Relaxed point defects in LuInSe2 (R-3m)

Each is one defect in a periodic cell, named by the atoms that it adds and removes. Nearby atoms may have rearranged, and its site needn't be the most stable one. Unless it was free, the lattice is the bulk crystal's, which may come from another functional.

One Se vacancy (In12Lu12Se23, charge +2), relaxed in r2SCAN+rVV10:
47
Lattice="-8.0357 2.3197 -7.6963 -2.0089 -8.119 -7.6963 -10.0447 1.1599 7.6963" pbc="T T T"
In -10.057 -3.586 -11.807
Se -6.049 -5.772 -9.279
Se -12.083 -2.35 -9.268
Se -8.024 -2.344 -9.283
Lu -16.096 -4.642 -7.718
Lu -14.053 -1.157 -7.68
Lu -10.055 -1.195 -7.73
Lu -12.24 -4.529 -7.56
Lu -7.835 -4.519 -7.576
Se -4.023 -6.965 -6.155
Se -8.108 -6.911 -6.223
Se -10.039 -3.561 -6.224
Se -8.044 -0.002 -6.158
Se -18.108 -3.492 -6.145
Se -5.947 -3.428 -6.065
Se -12.001 0.033 -6.091
Se -14.136 -3.451 -6.032
In -9.959 1.206 -4.121
In -6.113 1.202 -4.119
In -10.024 -5.78 -3.882
In -14.066 -5.816 -3.793
In -6.036 -5.823 -3.754
In -12 -2.3 -3.806
In -3.997 -2.298 -3.786
In -14.017 1.199 -3.809
In -16.114 -2.349 -3.684
In -8.062 -2.31 -3.747
Se -12.047 -4.623 -1.625
Se -8.023 -4.628 -1.58
Se -6.078 -1.163 -1.559
Se -2.033 -1.172 -1.595
Se -14.022 -1.136 -1.604
Se -16.055 2.322 -1.63
Se -10.02 -1.128 -1.543
Se -12.013 2.329 -1.544
Lu -14.03 -3.471 -0.032
Lu -10.061 -3.494 -0.019
Lu -16.046 0.03 -0.034
Lu -12.035 0.011 0.037
Lu -4.054 0.015 -0.033
Lu -8.046 -0.215 0.147
Se -9.994 1.198 1.535
Se -12.058 -2.368 1.631
Se -14.101 1.185 1.624
Se -8.046 -2.401 1.669
In -10.063 -1.151 3.902
Lu -10.059 1.151 7.625

One Se vacancy (In12Lu12Se23, charge -2), relaxed in r2SCAN+rVV10:
47
Lattice="-8.0357 2.3197 -7.6963 -2.0089 -8.119 -7.6963 -10.0447 1.1599 7.6963" pbc="T T T"
In -9.987 -3.4 -11.199
In -8.78 -6.234 -10.357
Se -5.981 -5.858 -9.3
Se -12.073 -2.309 -9.242
Se -7.988 -2.335 -9.183
Lu -16.115 -4.64 -7.745
Lu -12.08 -4.624 -7.736
Lu -7.978 -4.639 -7.67
Lu -14.062 -1.161 -7.681
Lu -10.022 -1.162 -7.644
Se -18.112 -3.459 -6.268
Se -8.039 -6.998 -6.168
Se -3.97 -6.976 -6.196
Se -10.047 -3.558 -6.169
Se -8.015 0.021 -6.18
Se -14.09 -3.533 -6.136
Se -5.973 -3.52 -6.131
Se -12.045 -0.011 -6.079
In -14.085 -5.932 -4.002
In -5.867 -5.897 -3.981
In -16.435 -2.598 -3.916
In -3.87 -2.504 -3.892
In -12.066 -2.306 -3.888
In -7.964 -1.967 -3.867
In -14.122 1.093 -3.917
In -10.012 -5.848 -3.85
In -9.452 1.836 -2.865
Se -12.054 -4.679 -1.716
Se -7.982 -4.647 -1.678
Se -14.1 -1.183 -1.673
Se -10.066 -1.153 -1.702
Se -16.064 2.282 -1.661
Se -12.128 2.323 -1.654
Se -5.921 -1.235 -1.631
Se -2.011 -1.233 -1.615
Lu -10.033 -3.499 -0.152
Lu -14.028 -3.516 -0.079
Lu -12.089 0 -0.101
Lu -8.004 -0.008 -0.144
Lu -16.042 0.019 0.015
Lu -3.97 -0.044 0.004
Se -12.032 -2.308 1.37
Se -8.081 -2.302 1.484
Se -10.021 1.137 1.455
Se -14.044 1.156 1.551
In -10.241 -1.494 3.744
Lu -10.035 1.127 7.621

One Se vacancy (In12Lu12Se23, charge +1, atomic moments summing to 0.3 μB), relaxed in r2SCAN+rVV10:
47
Lattice="-8.0357 2.3197 -7.6963 -2.0089 -8.119 -7.6963 -10.0447 1.1599 7.6963" pbc="T T T"
In -10.052 -3.692 -11.56
Se -6.052 -5.785 -9.296
Se -12.062 -2.344 -9.28
Se -8.04 -2.343 -9.296
Lu -16.094 -4.643 -7.713
Lu -10.047 -1.169 -7.709
Lu -12.144 -4.584 -7.63
Lu -7.932 -4.579 -7.637
Se -8.08 -6.93 -6.183
Se -10.041 -3.528 -6.183
Se -4.019 -6.961 -6.126
Se -18.097 -3.485 -6.126
Se -14.083 -3.481 -6.094
Se -6.004 -3.46 -6.117
Se -12.034 0.016 -6.111
Se -8.039 0.001 -6.13
In -10.048 -5.797 -3.865
In -3.992 -2.303 -3.85
In -6.198 1.258 -3.887
In -14.09 -5.816 -3.844
In -6.036 -5.805 -3.794
In -12.007 -2.289 -3.843
In -8.047 -2.322 -3.792
In -14.009 1.189 -3.845
In -9.877 1.255 -3.836
In -16.086 -2.327 -3.742
Se -12.051 -4.63 -1.617
Se -8.031 -4.634 -1.592
Se -2.022 -1.166 -1.597
Se -14.045 -1.149 -1.609
Se -10.021 -1.128 -1.585
Se -6.055 -1.149 -1.581
Se -16.066 2.324 -1.62
Se -12.016 2.331 -1.585
Lu -14.036 -3.482 -0.022
Lu -10.059 -3.491 -0.015
Lu -6.016 -3.47 -0.006
Lu -16.058 0.031 -0.026
Lu -12.049 0.005 0.009
Lu -4.025 0.009 -0.014
Lu -8.036 -0.109 0.07
Se -10.016 1.179 1.545
Se -12.057 -2.34 1.59
Se -8.048 -2.337 1.607
Se -14.081 1.172 1.59
In -10.076 -1.173 3.851
Lu -10.058 1.155 7.667

One Se vacancy (In12Lu12Se23, charge -1, atomic moments summing to 0.5 μB), relaxed in r2SCAN+rVV10:
47
Lattice="-8.0357 2.3197 -7.6963 -2.0089 -8.119 -7.6963 -10.0447 1.1599 7.6963" pbc="T T T"
In -10.044 -3.689 -11.314
In -8.719 -6.446 -10.449
Se -5.993 -5.832 -9.303
Se -8.023 -2.36 -9.33
Se -12.071 -2.333 -9.323
Lu -16.105 -4.641 -7.725
Lu -12.079 -4.632 -7.746
Lu -7.987 -4.634 -7.703
Lu -14.041 -1.172 -7.715
Lu -10.028 -1.163 -7.742
Se -8.04 -6.974 -6.175
Se -3.996 -6.981 -6.18
Se -18.099 -3.479 -6.208
Se -14.056 -3.524 -6.154
Se -10.043 -3.535 -6.224
Se -6.022 -3.499 -6.158
Se -8.036 -0.011 -6.231
Se -12.031 -0.03 -6.131
In -14.126 -5.857 -3.957
In -5.939 -5.867 -3.96
In -16.206 -2.473 -3.933
In -12.017 -2.291 -3.89
In -4.01 -2.343 -3.911
In -8.03 -2.023 -3.945
In -14.009 1.123 -3.908
In -10.007 -5.773 -3.821
In -9.5 1.615 -2.872
Se -12.05 -4.649 -1.669
Se -2.011 -1.186 -1.657
Se -16.056 2.308 -1.674
Se -8.014 -4.639 -1.638
Se -14.063 -1.189 -1.647
Se -5.974 -1.201 -1.623
Se -10.066 -1.145 -1.622
Se -12.109 2.295 -1.617
Lu -10.044 -3.504 -0.062
Lu -16.072 0.013 -0.051
Lu -14.023 -3.508 -0.032
Lu -12.1 -0.019 -0.014
Lu -8.02 -0.037 -0.032
Lu -3.977 -0.041 -0.008
Se -12.045 -2.334 1.528
Se -8.043 -2.327 1.537
Se -10.029 1.157 1.508
Se -14.094 1.15 1.561
In -10.088 -1.229 3.762
Lu -10.041 1.137 7.638

One Se vacancy (In12Lu12Se23, charge -3, atomic moments summing to 0.5 μB), relaxed in r2SCAN+rVV10:
47
Lattice="-8.0357 2.3197 -7.6963 -2.0089 -8.119 -7.6963 -10.0447 1.1599 7.6963" pbc="T T T"
In -9.937 -3.341 -11.174
In -9.928 -5.822 -9.768
Se -6.008 -5.803 -9.381
Se -12.044 -2.32 -9.239
Se -7.918 -2.27 -9.157
Lu -11.984 -4.66 -7.747
Lu -16.066 -4.636 -7.668
Lu -8.001 -4.649 -7.743
Lu -10 -1.157 -7.655
Se -12.094 -0.007 -6.262
Se -7.967 -6.984 -6.157
Se -3.981 -6.97 -6.241
Se -18.085 -3.473 -6.159
Se -14.041 -3.477 -6.101
Se -10.001 -3.499 -6.105
Se -5.932 -3.531 -6.134
Se -8.01 0.021 -6.093
In -5.808 -5.991 -4.029
In -16.203 -2.43 -3.961
In -14.091 -5.892 -3.937
In -10.012 -5.905 -3.873
In -3.776 -2.615 -3.919
In -11.957 -2.153 -3.935
In -7.897 -2.192 -3.875
In -13.868 1.138 -3.893
In -10.055 1.182 -3.629
Se -12.006 -4.69 -1.704
Se -7.99 -4.693 -1.671
Se -5.996 -1.176 -1.676
Se -14.065 -1.132 -1.656
Se -10.002 -1.209 -1.638
Se -1.954 -1.214 -1.62
Se -16.022 2.298 -1.59
Se -12.066 2.388 -1.554
Lu -14.035 -3.516 -0.143
Lu -10.001 -3.525 -0.1
Lu -6.043 -3.481 -0.072
Lu -12.037 0.024 -0.09
Lu -7.999 0.004 -0.103
Lu -3.996 -0.008 -0.121
Lu -18.028 3.453 -0.037
Lu -16.001 0.033 0.077
Se -12.023 -2.306 1.332
Se -8.037 -2.339 1.519
Se -10.011 1.128 1.516
Se -13.991 1.152 1.591
In -10.21 -1.526 3.754

One Lu vacancy (In12Lu11Se24, charge -3), relaxed in r2SCAN+rVV10:
47
Lattice="-8.0357 2.3197 -7.6963 -2.0089 -8.119 -7.6963 -10.0447 1.1599 7.6963" pbc="T T T"
In -10.071 -3.534 -11.76
Se -10.063 -5.813 -9.31
Se -5.995 -5.784 -9.335
Se -12.071 -2.35 -9.29
Se -8.007 -2.298 -9.335
Lu -8.054 -4.651 -7.782
Lu -10.032 -1.143 -7.758
Lu -12.044 -4.648 -7.702
Lu -16.087 -4.646 -7.64
Se -8.036 -6.948 -6.177
Se -10.033 -3.489 -6.179
Se -6.057 -3.496 -6.201
Se -12.02 0.021 -6.21
Se -4.105 -6.937 -6.068
Se -14.021 -3.476 -6.114
Se -8.058 -0.092 -6.072
Se -17.985 -3.43 -5.989
In -6.06 -5.784 -4.14
In -8.043 -2.359 -4.135
In -16.017 -2.291 -4.103
In -10.08 1.136 -4.099
In -6.083 1.155 -4.07
In -13.997 -5.791 -3.634
In -10 -5.773 -3.601
In -12.038 -2.28 -3.571
In -4.064 -2.345 -3.602
In -14.022 1.144 -3.566
Se -2.094 -1.208 -1.713
Se -12.022 -4.546 -1.631
Se -6.059 -1.16 -1.589
Se -15.973 2.298 -1.635
Se -8.062 -4.657 -1.49
Se -10.046 -1.151 -1.526
Se -14.022 -1.141 -1.502
Se -12.045 2.312 -1.53
Lu -3.992 0.007 -0.062
Lu -14.034 -3.527 -0.002
Lu -6.021 -3.478 -0.004
Lu -16.092 0.048 -0.004
Lu -8.038 0.011 -0.002
Lu -10.054 -3.494 0.059
Lu -12.025 0.016 0.074
Se -12.077 -2.335 1.631
Se -8.009 -2.289 1.584
Se -14.084 1.145 1.631
Se -10.017 1.176 1.604
In -10.009 -1.099 4.056

One In vacancy (In11Lu12Se24, charge -1), relaxed in r2SCAN+rVV10:
47
Lattice="-8.0357 2.3197 -7.6963 -2.0089 -8.119 -7.6963 -10.0447 1.1599 7.6963" pbc="T T T"
In -10.05 -3.473 -11.543
Se -10.039 -5.803 -9.291
Se -6.024 -5.798 -9.296
Se -12.048 -2.323 -9.292
Se -8.03 -2.323 -9.293
Lu -16.074 -4.646 -7.716
Lu -12.044 -4.643 -7.688
Lu -8.032 -4.644 -7.689
Lu -10.042 -1.185 -7.684
Se -8.049 -6.958 -6.111
Se -4.017 -6.969 -6.108
Se -18.08 -3.486 -6.115
Se -14.067 -3.485 -6.119
Se -10.043 -3.502 -6.109
Se -6.018 -3.479 -6.126
Se -12.057 -0.005 -6.119
Se -8.036 0 -6.112
In -6.135 -5.807 -3.868
In -12.01 -2.399 -3.864
In -4.018 -2.325 -3.852
In -10.057 1.145 -3.87
In -6.019 1.144 -3.859
In -13.952 -5.802 -3.844
In -8.091 -2.416 -3.841
In -16.053 -2.316 -3.841
In -14.106 1.232 -3.848
Se -12.035 -4.649 -1.598
Se -8.047 -4.649 -1.593
Se -14.054 -1.162 -1.586
Se -10.039 -1.159 -1.591
Se -6.025 -1.16 -1.592
Se -2.012 -1.167 -1.584
Se -16.069 2.336 -1.599
Se -12.044 2.316 -1.591
Lu -14.042 -3.499 -0.019
Lu -10.049 -3.487 -0.018
Lu -6.039 -3.493 -0.023
Lu -16.069 0.02 -0.02
Lu -12.034 0.004 0.014
Lu -8.035 0 0.012
Lu -4.033 0.011 0.008
Se -12.056 -2.325 1.584
Se -8.036 -2.331 1.577
Se -14.06 1.155 1.584
Se -10.032 1.165 1.584
In -9.988 -1.074 3.855
Lu -10.044 1.159 7.679

One interstitial Se atom (In12Lu12Se25, charge -2), loosely relaxed in r2SCAN+rVV10:
49
Lattice="-8.0357 2.3197 -7.6963 -2.0089 -8.119 -7.6963 -10.0447 1.1599 7.6963" pbc="T T T"
In -10.159 -3.552 -11.605
Se -6.06 -5.747 -9.373
Se -8.005 -2.367 -9.361
Se -12.077 -2.282 -9.266
Se -9.956 -5.743 -9.188
Lu -9.987 -1.105 -7.847
Lu -12.009 -4.597 -7.672
Lu -16.023 -4.597 -7.599
Lu -13.994 -1.121 -7.599
Lu -7.851 -4.535 -7.375
Se -5.574 -3.214 -6.538
Se -3.911 -6.905 -6.44
Se -7.935 0.066 -6.432
Se -7.93 -7.092 -6.243
Se -10.094 -3.325 -6.221
Se -11.898 0.095 -6.181
Se -18.121 -3.498 -6.09
Se -13.983 -3.445 -6.016
Se -7.499 -4.362 -4.459
In -11.843 -2.206 -3.954
In -13.857 1.296 -3.954
In -5.485 -6.093 -3.852
In -14.019 -5.774 -3.92
In -9.88 -5.711 -3.919
In -4.262 -2.469 -3.939
In -8.055 -1.75 -3.865
In -6.153 1.1 -3.92
In -16.089 -2.325 -3.82
In -9.936 1.216 -3.593
Se -13.889 -1.057 -1.857
Se -1.97 -1.148 -1.791
Se -11.836 -4.559 -1.732
Se -15.897 2.469 -1.734
Se -6.011 -1.201 -1.585
Se -10.029 -1.139 -1.483
Se -12.023 2.343 -1.483
Se -7.982 -4.607 -1.296
Lu -13.921 -3.455 -0.318
Lu -15.975 0.12 -0.311
Lu -11.973 -6.913 -0.228
Lu -3.936 0.019 -0.164
Lu -12.052 0.01 0.044
Lu -7.988 0.019 0.012
Lu -9.983 -3.453 0.097
Se -12.05 -2.324 1.579
Se -14.064 1.172 1.59
Se -10.035 1.169 1.558
Se -7.959 -2.264 1.675
In -10 -1.138 3.765

One interstitial Lu atom (In12Lu13Se24, charge +3), relaxed in r2SCAN+rVV10:
49
Lattice="-8.0357 2.3197 -7.6963 -2.0089 -8.119 -7.6963 -10.0447 1.1599 7.6963" pbc="T T T"
In -10.065 -3.506 -11.545
Se -6.022 -5.776 -9.259
Se -12.075 -2.325 -9.261
Se -8.011 -2.324 -9.264
Se -10.045 -5.803 -9.248
Lu -12.065 -4.651 -7.691
Lu -8.053 -4.653 -7.663
Lu -20.07 -4.63 -7.689
Lu -16.033 -4.617 -7.697
Lu -10.04 -1.175 -7.693
Lu -4.037 -4.616 -7.646
Lu -14.069 -1.161 -7.631
Lu -6.013 -1.189 -7.649
Se -8.045 -6.975 -6.108
Se -4.013 -6.973 -6.126
Se -18.082 -3.482 -6.135
Se -14.061 -3.489 -6.069
Se -10.059 -3.479 -6.11
Se -6.047 -3.49 -6.063
Se -12.018 0.021 -6.125
Se -8.045 0.006 -6.129
In -16.119 -2.352 -3.981
In -6.076 -5.894 -3.926
In -8.14 -2.318 -3.918
In -11.991 -2.21 -3.918
In -13.938 1.158 -3.915
In -9.982 1.194 -3.873
In -6.055 1.154 -3.852
In -10.037 -5.791 -3.789
In -14.045 -5.221 -3.495
In -4.539 -2.623 -3.5
Se -2.003 -1.153 -1.679
Se -12.055 -4.592 -1.556
Se -8.023 -4.632 -1.571
Se -14.124 -1.199 -1.629
Se -9.995 -1.173 -1.633
Se -6.041 -1.172 -1.563
Se -16.032 2.289 -1.557
Se -12.036 2.371 -1.633
Lu -12.071 -0.009 -0.264
Lu -10.006 -3.46 0.001
Lu -8.054 -0.009 0.009
Lu -4.026 0.017 0.007
Se -8.044 -2.317 1.638
Se -12.043 -2.242 1.575
Se -13.989 1.13 1.575
Se -10.121 1.117 1.571
Lu -12.069 -0.007 3.207
In -9.543 -1.42 4.206

One interstitial Lu atom (In12Lu13Se24, charge +2, atomic moments summing to 0.5 μB), relaxed in r2SCAN+rVV10:
49
Lattice="-8.0357 2.3197 -7.6963 -2.0089 -8.119 -7.6963 -10.0447 1.1599 7.6963" pbc="T T T"
In -9.962 -3.489 -11.554
Se -10.021 -5.786 -9.273
Se -12.019 -2.311 -9.342
Se -6.073 -5.776 -9.121
Se -8.038 -2.367 -9.121
Lu -12.068 -4.641 -7.764
Lu -20.058 -4.625 -7.669
Lu -16.056 -4.629 -7.743
Lu -8.09 -4.668 -7.565
Lu -4.023 -4.635 -7.597
Lu -10.046 -1.173 -7.644
Lu -6.022 -1.168 -7.597
Se -14.05 -3.457 -6.253
Se -8.086 -7.026 -6.072
Se -3.994 -6.981 -6.077
Se -18.042 -3.459 -6.145
Se -10.128 -3.491 -6.068
Se -12.068 -0.008 -6.121
Se -8.042 0.025 -6.078
Se -6.029 -3.481 -5.99
In -6.085 -5.909 -3.885
In -12.087 -2.264 -3.89
In -8.159 -2.319 -3.881
In -14.03 1.109 -3.899
In -10.012 1.177 -3.865
In -5.991 1.229 -3.858
In -10.143 -5.856 -3.8
In -15.958 -2.247 -3.831
In -14.251 -4.993 -3.619
In -4.445 -2.569 -3.605
Se -8.056 -4.651 -1.656
Se -10.042 -1.171 -1.668
Se -12.06 2.326 -1.667
Se -1.997 -1.155 -1.608
Se -6.001 -1.135 -1.643
Se -16.069 2.258 -1.551
Se -12.097 -4.608 -1.548
Se -14.127 -1.201 -1.546
Lu -12.067 -0.009 -0.198
Lu -6.018 -3.477 -0.076
Lu -8.046 -0.01 -0.067
Lu -10.024 -3.468 -0.043
Lu -4.025 0.007 0.051
Se -8.004 -2.317 1.447
Se -10.085 1.138 1.521
Se -12.019 -2.216 1.608
Se -13.953 1.138 1.604
Lu -11.913 0.085 3.324
In -9.45 -1.715 4.08

One interstitial In atom (In13Lu12Se24, charge +3), relaxed in r2SCAN+rVV10:
49
Lattice="-8.0357 2.3197 -7.6963 -2.0089 -8.119 -7.6963 -10.0447 1.1599 7.6963" pbc="T T T"
In -10.009 -3.535 -11.607
Se -6.067 -5.853 -9.351
Se -8.1 -2.327 -9.351
Se -10.085 -5.824 -9.327
Se -12.037 -2.364 -9.237
Lu -16.061 -4.57 -7.867
Lu -8.106 -4.681 -7.825
Lu -12.061 -4.706 -7.658
Lu -20.022 -4.598 -7.691
Lu -14.102 -1.187 -7.593
Lu -9.987 -1.19 -7.6
Se -6.049 -3.49 -6.283
Se -3.98 -6.906 -6.164
Se -18.038 -3.456 -6.195
Se -7.97 0.008 -6.167
Se -8.057 -6.918 -6.122
Se -14.098 -3.537 -6.134
Se -10.019 -3.519 -6.125
Se -12.056 -0.003 -6.115
In -3.999 -2.309 -5.232
In -14.066 -5.777 -3.875
In -10.047 -5.799 -3.91
In -6.02 -5.819 -3.946
In -16.087 -2.332 -3.914
In -12.051 -2.326 -3.918
In -8.051 -2.299 -3.945
In -14.068 1.164 -3.917
In -10.024 1.17 -3.907
In -6.058 1.219 -3.916
In -4.033 -2.326 -2.594
Se -12.035 -4.682 -1.697
Se -7.962 -4.596 -1.689
Se -14.063 -1.16 -1.706
Se -9.977 -1.156 -1.691
Se -16.099 2.363 -1.698
Se -12.016 2.376 -1.694
Se -6.059 -1.125 -1.537
Se -1.988 -1.147 -1.538
Lu -14.068 -3.545 -0.221
Lu -9.983 -3.508 -0.171
Lu -16.128 0.033 -0.224
Lu -12.013 0.024 -0.236
Lu -8.097 0.024 0.042
Lu -4.016 0.064 0.098
Se -12.02 -2.356 1.408
Se -14.077 1.208 1.408
Se -8.102 -2.327 1.562
Se -10.12 1.117 1.554
In -10.027 -1.176 3.82

One interstitial In atom (In13Lu12Se24, charge +1), relaxed in r2SCAN+rVV10:
49
Lattice="-8.0357 2.3197 -7.6963 -2.0089 -8.119 -7.6963 -10.0447 1.1599 7.6963" pbc="T T T"
In -9.945 -3.412 -11.571
Se -9.964 -5.755 -9.38
Se -11.977 -2.253 -9.383
Se -6.067 -5.817 -9.075
Se -8.073 -2.347 -9.072
Lu -12.054 -4.615 -7.894
Lu -16.082 -4.656 -7.824
Lu -8.08 -4.665 -7.564
Lu -4.015 -4.625 -7.606
Lu -6.013 -1.164 -7.611
Lu -8.055 2.307 -7.587
Lu -10.068 -1.171 -7.536
Se -14.06 -3.471 -6.348
Se -18.011 -3.442 -6.162
Se -8.148 -7.02 -6.07
Se -10.153 -3.547 -6.066
Se -3.997 -6.927 -5.983
Se -6.006 -3.465 -6.009
Se -12.162 -0.061 -6.029
Se -7.999 -0.001 -5.987
In -16.048 -2.307 -4.118
In -10.218 -5.899 -3.909
In -6.08 -5.824 -3.873
In -8.083 -2.354 -3.872
In -12.132 -2.345 -3.893
In -14.13 1.107 -3.89
In -10.025 1.168 -3.881
In -5.914 1.207 -3.88
In -4.151 -2.4 -3.763
In -14.338 -5.016 -3.599
Se -10.073 -1.194 -1.759
Se -12.093 2.315 -1.758
Se -8.085 -4.668 -1.716
Se -5.928 -1.127 -1.683
Se -12.148 -4.703 -1.561
Se -14.153 -1.213 -1.599
Se -16.176 2.273 -1.565
Se -2.046 -1.182 -1.306
Lu -6.031 -3.483 -0.167
Lu -12.082 -0.017 -0.21
Lu -8.02 -0.013 -0.199
Lu -10.065 -3.482 -0.127
Lu -4.035 -0.009 0.161
Se -8.025 -2.321 1.348
Se -10.009 1.182 1.291
Se -11.989 -2.255 1.503
Se -13.973 1.179 1.502
In -11.578 0.28 3.44
In -9.521 -1.803 4.087

One interstitial In atom (In13Lu12Se24, charge +2, atomic moments summing to 0.7 μB), loosely relaxed in r2SCAN+rVV10:
49
Lattice="-8.0357 2.3197 -7.6963 -2.0089 -8.119 -7.6963 -10.0447 1.1599 7.6963" pbc="T T T"
In -10.024 -3.51 -11.606
Se -6.051 -5.836 -9.364
Se -8.078 -2.315 -9.36
Se -10.111 -5.84 -9.332
Se -12.055 -2.421 -9.238
Lu -8.12 -4.683 -7.852
Lu -16.056 -4.577 -7.872
Lu -12.075 -4.7 -7.651
Lu -20.012 -4.599 -7.675
Lu -14.091 -1.181 -7.623
Lu -9.994 -1.191 -7.643
Se -6.152 -3.563 -6.284
Se -3.988 -6.918 -6.153
Se -18.022 -3.444 -6.192
Se -12.041 0.008 -6.151
Se -7.986 0 -6.155
Se -8.062 -6.93 -6.136
Se -14.102 -3.515 -6.129
Se -10.029 -3.514 -6.134
In -4.048 -2.315 -5.27
In -14.069 -5.779 -3.881
In -10.045 -5.8 -3.909
In -6.015 -5.823 -3.944
In -16.076 -2.323 -3.925
In -12.053 -2.32 -3.917
In -8.042 -2.297 -3.943
In -14.065 1.157 -3.917
In -10.036 1.162 -3.895
In -6.04 1.196 -3.917
In -3.992 -2.326 -2.597
Se -12.035 -4.672 -1.687
Se -7.961 -4.59 -1.696
Se -14.073 -1.164 -1.671
Se -9.999 -1.146 -1.693
Se -16.092 2.351 -1.689
Se -12.017 2.353 -1.693
Se -6.088 -1.116 -1.546
Se -1.916 -1.094 -1.534
Lu -14.062 -3.532 -0.174
Lu -9.991 -3.493 -0.167
Lu -16.111 0.03 -0.167
Lu -12.024 0.019 -0.191
Lu -8.092 0.006 0.036
Lu -4.017 0.065 0.056
Se -11.967 -2.369 1.421
Se -14.049 1.288 1.417
Se -8.083 -2.338 1.565
Se -10.112 1.114 1.567
In -10.036 -1.178 3.817

Se in place of one Lu atom (In12Lu11Se25, charge -1), relaxed in r2SCAN+rVV10:
48
Lattice="-8.0357 2.3197 -7.6963 -2.0089 -8.119 -7.6963 -10.0447 1.1599 7.6963" pbc="T T T"
In -10.085 -3.5 -11.579
Se -10.06 -5.794 -9.292
Se -6.013 -5.754 -9.349
Se -12.046 -2.314 -9.28
Se -8.032 -2.295 -9.232
Lu -12.076 -4.654 -7.7
Lu -8.039 -4.651 -7.723
Lu -14.059 -1.163 -7.698
Lu -16.088 -4.678 -7.581
Lu -10.039 -1.178 -7.623
Lu -6.095 -1.162 -7.56
Se -7.982 -6.962 -6.169
Se -3.936 -6.991 -6.235
Se -18.215 -3.503 -6.158
Se -12.071 0.105 -6.231
Se -5.939 -3.572 -6.134
Se -10.098 -3.541 -6.133
Se -14.052 -3.468 -6.048
Se -8.089 -0.397 -5.73
In -6.003 -5.863 -3.979
In -8.045 -2.657 -4.032
In -16.162 -2.353 -3.966
In -10.109 1.085 -3.975
In -6.113 1.112 -3.923
In -13.979 -5.76 -3.777
In -9.982 -5.73 -3.725
In -3.928 -2.294 -3.724
In -12.047 -1.986 -3.665
In -14.082 1.216 -3.725
Se -12.004 -4.249 -1.973
Se -6.041 -1.178 -1.652
Se -14.155 -1.075 -1.566
Se -9.991 -1.105 -1.566
Se -8.021 -4.747 -1.463
Se -1.875 -1.142 -1.54
Se -16.155 2.344 -1.464
Se -12.108 2.314 -1.529
Lu -13.993 -3.483 -0.137
Lu -10.058 -3.465 -0.074
Lu -4.003 0.029 -0.118
Lu -12.054 0 0.023
Lu -8.014 0.007 0.001
Se -18.076 3.479 0
Se -12.061 -2.35 1.538
Se -8.043 -2.336 1.577
Se -10.033 1.146 1.591
Se -14.075 1.107 1.653
In -10.005 -1.143 3.884

Se in place of one Lu atom (In12Lu11Se25, charge -3), relaxed in r2SCAN+rVV10:
48
Lattice="-8.0357 2.3197 -7.6963 -2.0089 -8.119 -7.6963 -10.0447 1.1599 7.6963" pbc="T T T"
In -10.065 -3.501 -11.639
Se -10.046 -5.811 -9.326
Se -5.901 -5.774 -9.314
Se -12.085 -2.35 -9.285
Se -7.946 -2.231 -9.322
Lu -8.034 -4.647 -7.826
Lu -9.984 -1.028 -7.811
Lu -12.007 -4.619 -7.688
Lu -14.031 -1.143 -7.665
Lu -16.069 -4.635 -7.552
Se -7.96 -6.951 -6.252
Se -6.038 -3.477 -6.261
Se -9.986 -3.435 -6.245
Se -12.002 0.024 -6.233
Se -13.967 -3.458 -6.074
Se -17.978 -3.427 -5.916
Se -4.216 -6.782 -5.789
Se -7.975 -0.255 -5.798
In -6.27 -5.759 -4.074
In -8.09 -2.54 -4.07
In -15.983 -2.279 -4.045
In -10.123 1.106 -4.044
In -6.039 1.144 -3.928
In -13.96 -5.702 -3.812
In -4.535 -2.618 -3.825
In -9.923 -5.725 -3.47
In -11.974 -2.228 -3.514
In -13.919 1.156 -3.529
Se -2.493 -1.414 -2.338
Se -11.958 -4.472 -1.6
Se -6.066 -1.167 -1.572
Se -15.848 2.313 -1.635
Se -10.018 -1.151 -1.467
Se -13.984 -1.123 -1.453
Se -12.021 2.338 -1.472
Se -8.07 -4.651 -1.351
Se -1.129 -0.715 -0.449
Lu -3.837 -0.024 -0.116
Lu -13.977 -3.529 0.044
Lu -7.999 0.019 0.019
Lu -16.065 0.107 0.029
Lu -11.984 0.04 0.116
Lu -10.045 -3.482 0.158
Se -7.967 -2.257 1.639
Se -9.97 1.208 1.635
Se -12.07 -2.289 1.717
Se -14.04 1.136 1.707
In -9.919 -1.105 3.889

Se in place of one Lu atom (In12Lu11Se25, charge -2, atomic moments summing to 0.6 μB), relaxed in r2SCAN+rVV10:
48
Lattice="-8.0357 2.3197 -7.6963 -2.0089 -8.119 -7.6963 -10.0447 1.1599 7.6963" pbc="T T T"
In -10.115 -3.508 -11.647
Se -5.994 -5.758 -9.402
Se -10.087 -5.804 -9.323
Se -12.074 -2.359 -9.259
Se -8.019 -2.276 -9.288
Lu -8.055 -4.652 -7.803
Lu -12.066 -4.666 -7.694
Lu -14.059 -1.163 -7.698
Lu -10.041 -1.149 -7.709
Lu -6.111 -1.146 -7.56
Lu -16.088 -4.65 -7.494
Se -3.956 -7.015 -6.274
Se -12.044 0.105 -6.279
Se -7.959 -6.951 -6.223
Se -5.989 -3.606 -6.234
Se -10.074 -3.521 -6.183
Se -13.991 -3.458 -6.047
Se -17.972 -3.362 -5.869
Se -8.119 -0.42 -5.73
In -6.012 -5.841 -4.077
In -8.014 -2.715 -4.098
In -15.999 -2.242 -4.054
In -10.169 1.048 -3.981
In -6.129 1.116 -3.945
In -13.962 -5.762 -3.753
In -9.921 -5.692 -3.721
In -4.092 -2.403 -3.642
In -12.074 -1.931 -3.599
In -14.077 1.196 -3.623
Se -11.973 -4.229 -1.972
Se -2.116 -1.283 -1.828
Se -6.103 -1.188 -1.653
Se -10.014 -1.124 -1.514
Se -14.103 -1.039 -1.468
Se -12.131 2.304 -1.473
Se -8.047 -4.75 -1.412
Se -16.135 2.369 -1.428
Lu -4.004 -0.001 -0.203
Lu -13.976 -3.498 -0.14
Lu -10.058 -3.498 0.011
Lu -8.024 0.023 -0.004
Se -18.076 3.476 -0.002
Lu -12.038 0.002 0.105
Se -12.074 -2.369 1.594
Se -8.016 -2.29 1.554
Se -10.006 1.159 1.623
Se -14.095 1.11 1.707
In -9.977 -1.139 3.946
